Computed properties of Na3I2Br (P-6m2)

Na3I2Br was derived from Na3Cl2Br (P-6m2; itself a randomly generated crystal) by replacing Cl by I.

The geometry is from PBEsol (our DFT code, 420 eV cutoff) under symmetry constraints. Single-point runs followed with the hybrid HSE06 (VASP) and r2SCAN+D4 (our DFT code). Values from the machine-learned potential PET-OMat-S follow a separate relaxation.

Computing times, on virtual CPUs of a shared Intel Xeon (Granite Rapids) server
Method | k-points | One run
PBEsol (our DFT code) | 7×7×2 | 43 s on 1 CPU
r2SCAN+D4 (our DFT code) | 7×7×2 | 31 s on 1 CPU
HSE06 (VASP) | 4×4×1 | not given
PET-OMat-S | n/a | under 1 s on 1 CPU
One run is the wall time to compute the 6-atom cell from scratch, at fixed geometry with those k-points, plus any analysis of its bands, orbitals and charges, which differs between methods.

Spin-orbit coupling is left out of the properties listed below, though the crystal holds I. The formation energy's elemental references include the Br2 molecule and the I2 molecule.

The crystal is hexagonal (P-6m2). Its primitive cell in POSCAR format:
Na3I2Br
1.0
2.161 -3.7429 0
2.161 3.7429 0
0 0 11.4613
Na I Br
3 2 1
Direct
0.6667 0.3333 0.1515
0.6667 0.3333 0.5
0.6667 0.3333 0.8485
0.3333 0.6667 0.3215
0.3333 0.6667 0.6785
0 0 0

At 0 K, PET-OMat-S finds no imaginary vibration in a supercell of 24 atoms.

Property | Method and value
Band gap (eV) | PBEsol gives 3.11, HSE06 gives 4.27, r2SCAN+D4 gives 3.96
Formation energy (eV/atom) | PBEsol gives −1.467, PET-OMat-S gives −1.443
Volume per atom (Å³) | PBEsol gives 30.90, PET-OMat-S gives 32.71
Bulk modulus (GPa) | PET-OMat-S gives 16
Harmonic-mean electron mass (m_e) | r2SCAN+D4 gives 0.309
Harmonic-mean hole mass (m_e) | r2SCAN+D4 gives 0.88

In PBEsol the gap is nearly direct; the valence edge is mainly I p.